Relaxed structures: I4/mmm Rb2CaH4(001) on I-42d SiO2(001)

5 cells of Rb2CaH4(001) on 4 of SiO2(001), with [120] along [100]; the film is strained by −2.0% and −2.0% in the plane and +0.8% along its normal. The learned potential PET-MAD placed the film on the substrate, for up to three pairs of terminations. DFT then relaxed up to 6 Å on each side of the interface, with the rest of the substrate held and the rest of the film rigid, and the same atoms of each slab alone.

The interface (15 Ca, 60 H, 80 O, 30 Rb and 40 Si atoms), relaxed in r2SCAN+rVV10:
225
Lattice="9.7713 0 0 0 9.7713 0 0 0 53.76" pbc="T T F"
O 2.179 3.161 6.913
O 7.065 3.161 6.913
O 2.179 8.046 6.913
O 7.065 8.046 6.913
Si 2.685 4.274 7.8
Si 7.571 4.274 7.8
Si 2.685 9.159 7.8
Si 7.571 9.159 7.8
O 4.204 4.529 8.216
O 9.089 4.529 8.216
O 4.204 9.415 8.216
O 9.089 9.415 8.216
O 1.787 0.417 8.66
O 6.672 0.417 8.66
O 1.787 5.303 8.66
O 6.672 5.303 8.66
Si 0.332 0.199 9.339
Si 5.218 0.199 9.339
Si 0.332 5.085 9.339
Si 5.218 5.085 9.339
O 4.628 1.563 9.955
O 9.514 1.563 9.955
O 4.628 6.449 9.955
O 9.514 6.449 9.955
O 0.553 3.999 10.514
O 5.438 3.999 10.514
O 0.553 8.884 10.514
O 5.438 8.884 10.514
Si 0.057 2.606 11.148
Si 4.943 2.606 11.148
Si 0.057 7.492 11.148
Si 4.943 7.492 11.148
O 3.629 2.931 12.015
O 8.515 2.931 12.015
O 3.629 7.817 12.015
O 8.515 7.817 12.015
O 1.199 1.95 12.079
O 6.085 1.95 12.079
O 1.199 6.835 12.079
O 6.085 6.835 12.079
Si 2.443 2.443 12.981
Si 7.329 2.443 12.981
Si 2.443 7.329 12.981
Si 7.329 7.329 12.981
O 2.97 1.221 13.893
O 7.856 1.221 13.893
O 1.916 3.664 13.893
O 6.801 3.664 13.893
O 2.97 6.107 13.893
O 7.856 6.107 13.893
O 1.916 8.55 13.893
O 6.801 8.55 13.893
Si 2.443 0 14.806
Si 7.329 0 14.806
Si 2.443 4.886 14.806
Si 7.329 4.886 14.806
O 1.221 0.527 15.718
O 6.107 0.527 15.718
O 3.664 4.359 15.718
O 8.55 4.359 15.718
O 1.221 5.413 15.718
O 6.107 5.413 15.718
O 3.664 9.244 15.718
O 8.55 9.244 15.718
Si 0 0 16.63
Si 4.886 0 16.63
Si 0 4.886 16.63
Si 4.886 4.886 16.63
O 4.359 1.221 17.542
O 9.244 1.221 17.542
O 0.527 3.664 17.542
O 5.413 3.664 17.542
O 4.359 6.107 17.542
O 9.244 6.107 17.542
O 0.527 8.55 17.542
O 5.413 8.55 17.542
Si 0 2.443 18.455
Si 4.886 2.443 18.455
Si 0 7.329 18.455
Si 4.886 7.329 18.455
O 6.103 1.85 19.303
O 1.173 6.709 19.346
O 3.595 7.753 19.327
O 8.53 7.938 19.265
O 1.218 1.978 19.425
O 8.543 2.855 19.4
O 3.686 2.936 19.453
O 6.063 7.031 19.527
Si 2.447 7.093 20.237
Si 2.535 2.188 20.305
Si 7.308 2.274 20.273
Si 7.476 7.28 20.293
O 8.018 5.817 20.682
O 3.104 0.817 20.906
O 2.902 5.717 20.954
O 7.692 0.988 21.138
O 6.843 3.493 21.215
O 2.022 8.161 21.337
O 2.144 3.245 21.611
O 7.511 8.211 21.605
Si 7.743 4.7 21.807
Si 2.447 9.557 22.012
O 9.24 4.109 22.108
Si 2.96 4.728 22.203
Si 7.465 9.672 22.321
O 1.097 0.505 22.441
Si 0.77 3.58 22.84
O 4.424 4.61 22.763
O 6 9.693 23.005
O 6.973 5.302 23.06
O 5.079 7.132 23.149
O 3.483 9.271 23.192
O 1.745 4.808 23.301
O 8.531 0.25 23.47
Si 5.467 5.597 23.684
Si 4.913 8.664 23.653
Si 0.293 0.722 23.871
O 0.433 2.422 23.851
O 0.86 0.044 25.127
H 4.996 8.746 25.122
O 5.356 5.327 25.192
Rb 6.506 3.299 26.84
Rb 9.008 8.452 27.021
Rb 2.364 0.682 27.306
H 9.205 1.773 27.427
H 3.568 3.419 27.434
H 7.886 5.663 27.441
Rb 0.776 4.498 27.517
Rb 4.493 6.326 27.498
H 1.783 7.316 27.469
H 4.64 1.525 29.63
H 5.64 4.513 29.586
H 6.482 7.456 29.572
H 3.699 8.467 29.573
H 0.728 9.433 29.588
Ca 9.429 1.616 29.686
H 1.678 2.531 29.703
Ca 3.67 3.483 29.694
Ca 7.612 5.557 29.685
Ca 1.726 7.457 29.718
H 7.568 0.514 29.826
H 8.582 3.614 29.846
H 2.714 5.475 29.771
H 9.562 6.498 29.866
Ca 5.632 9.414 29.866
Rb 2.686 0.619 31.918
Rb 6.594 2.573 31.918
Rb 0.731 4.527 31.918
Rb 4.64 6.482 31.918
Rb 8.548 8.436 31.918
H 9.528 1.597 32.029
H 3.665 3.551 32.029
H 7.574 5.505 32.029
H 1.711 7.459 32.029
H 5.619 9.414 32.029
H 2.687 0.621 34.825
H 6.596 2.575 34.825
H 0.733 4.529 34.825
H 4.641 6.484 34.825
H 8.55 8.438 34.825
Rb 9.525 1.596 34.936
Rb 3.663 3.55 34.936
Rb 7.571 5.505 34.936
Rb 1.708 7.459 34.936
Rb 5.617 9.413 34.936
Ca 2.685 0.62 37.136
H 7.568 0.619 37.136
H 4.643 1.593 37.135
H 1.705 2.573 37.136
Ca 6.594 2.574 37.136
H 8.551 3.547 37.135
Ca 0.731 4.528 37.136
H 5.614 4.528 37.136
H 2.688 5.501 37.135
Ca 4.64 6.482 37.136
H 9.522 6.482 37.136
H 6.597 7.456 37.135
H 3.659 8.436 37.136
Ca 8.548 8.437 37.136
H 0.734 9.41 37.135
Rb 9.525 1.596 39.336
Rb 3.663 3.55 39.336
Rb 7.571 5.504 39.336
Rb 1.708 7.459 39.336
Rb 5.617 9.413 39.336
H 2.688 0.62 39.447
H 6.596 2.574 39.447
H 0.734 4.528 39.447
H 4.642 6.482 39.447
H 8.551 8.437 39.447
H 9.527 1.598 42.243
H 3.664 3.552 42.243
H 7.573 5.506 42.243
H 1.71 7.461 42.243
H 5.619 9.415 42.243
Rb 2.685 0.619 42.354
Rb 6.594 2.573 42.354
Rb 0.731 4.527 42.354
Rb 4.64 6.482 42.354
Rb 8.548 8.436 42.354
H 7.572 0.616 44.531
H 4.64 1.597 44.532
H 1.709 2.57 44.531
H 8.549 3.552 44.532
H 5.617 4.524 44.531
H 2.686 5.506 44.532
H 9.526 6.479 44.531
H 6.594 7.46 44.532
H 3.663 8.433 44.531
H 0.731 9.414 44.532
Ca 9.524 1.596 44.55
Ca 3.661 3.55 44.55
Ca 7.57 5.504 44.55
Ca 1.707 7.458 44.55
Ca 5.615 9.413 44.55
Rb 2.687 0.613 46.77
Rb 6.595 2.567 46.77
Rb 0.733 4.521 46.77
Rb 4.641 6.475 46.77
Rb 8.55 8.43 46.77
H 9.533 1.588 46.852
H 3.671 3.542 46.852
H 7.579 5.496 46.852
H 1.716 7.451 46.852
H 5.625 9.405 46.852

The strained slab of I4/mmm Rb2CaH4(001) alone (15 Ca, 60 H and 30 Rb atoms), relaxed in r2SCAN+rVV10:
105
Lattice="9.7713 0 0 0 9.7713 0 0 0 33.6" pbc="T T F"
H 9.56 1.504 7.083
H 3.693 3.461 7.083
H 7.61 5.418 7.079
H 1.749 7.37 7.084
H 5.649 9.321 7.084
Rb 2.723 0.525 7.161
Rb 6.629 2.491 7.167
Rb 0.767 4.445 7.156
Rb 4.678 6.388 7.164
Rb 8.584 8.352 7.158
H 7.603 0.535 9.408
H 4.666 1.515 9.403
Ca 9.556 1.515 9.389
H 1.737 2.494 9.413
Ca 3.691 3.47 9.389
H 8.576 3.47 9.405
H 5.653 4.445 9.398
H 2.72 5.427 9.408
Ca 7.607 5.426 9.388
H 9.56 6.399 9.405
Ca 1.742 7.38 9.39
H 6.625 7.379 9.411
H 3.696 8.353 9.414
H 0.766 9.336 9.408
Ca 5.647 9.333 9.39
Rb 2.719 0.539 11.586
Rb 6.628 2.493 11.586
Rb 0.765 4.448 11.586
Rb 4.673 6.402 11.586
Rb 8.582 8.356 11.586
H 9.561 1.517 11.698
H 3.699 3.471 11.698
H 7.607 5.426 11.698
H 1.744 7.38 11.698
H 5.653 9.334 11.698
H 2.721 0.541 14.493
H 6.629 2.495 14.493
H 0.766 4.45 14.493
H 4.675 6.404 14.493
H 8.583 8.358 14.493
Rb 9.559 1.516 14.604
Rb 3.696 3.471 14.604
Rb 7.605 5.425 14.604
Rb 1.742 7.379 14.604
Rb 5.65 9.334 14.604
Ca 2.719 0.54 16.804
H 7.601 0.54 16.805
H 4.676 1.513 16.804
H 1.738 2.494 16.805
Ca 6.627 2.494 16.804
H 8.585 3.468 16.804
Ca 0.765 4.449 16.804
H 5.647 4.448 16.805
H 2.722 5.422 16.804
Ca 4.673 6.403 16.804
H 9.556 6.402 16.805
H 6.63 7.376 16.804
H 3.693 8.357 16.805
Ca 8.582 8.357 16.804
H 0.768 9.33 16.804
Rb 9.559 1.516 19.004
Rb 3.696 3.471 19.004
Rb 7.605 5.425 19.004
Rb 1.742 7.379 19.004
Rb 5.65 9.333 19.004
H 2.721 0.54 19.116
H 6.63 2.494 19.116
H 0.767 4.449 19.116
H 4.676 6.403 19.116
H 8.584 8.357 19.116
H 9.561 1.518 21.911
H 3.698 3.473 21.911
H 7.606 5.427 21.911
H 1.744 7.381 21.911
H 5.652 9.335 21.911
Rb 2.719 0.539 22.022
Rb 6.627 2.494 22.022
Rb 0.765 4.448 22.022
Rb 4.673 6.402 22.022
Rb 8.582 8.356 22.022
H 7.605 0.536 24.2
H 4.673 1.518 24.2
Ca 9.557 1.516 24.218
H 1.742 2.491 24.2
Ca 3.695 3.47 24.218
H 8.582 3.472 24.2
H 5.651 4.445 24.2
H 2.719 5.426 24.2
Ca 7.603 5.425 24.218
H 9.559 6.399 24.2
Ca 1.74 7.379 24.218
H 6.628 7.38 24.2
H 3.696 8.353 24.2
H 0.765 9.335 24.2
Ca 5.649 9.333 24.218
Rb 2.72 0.533 26.439
Rb 6.629 2.487 26.439
Rb 0.766 4.442 26.439
Rb 4.675 6.396 26.439
Rb 8.583 8.35 26.439
H 9.567 1.508 26.521
H 3.704 3.462 26.521
H 7.612 5.417 26.521
H 1.75 7.371 26.521
H 5.658 9.325 26.521
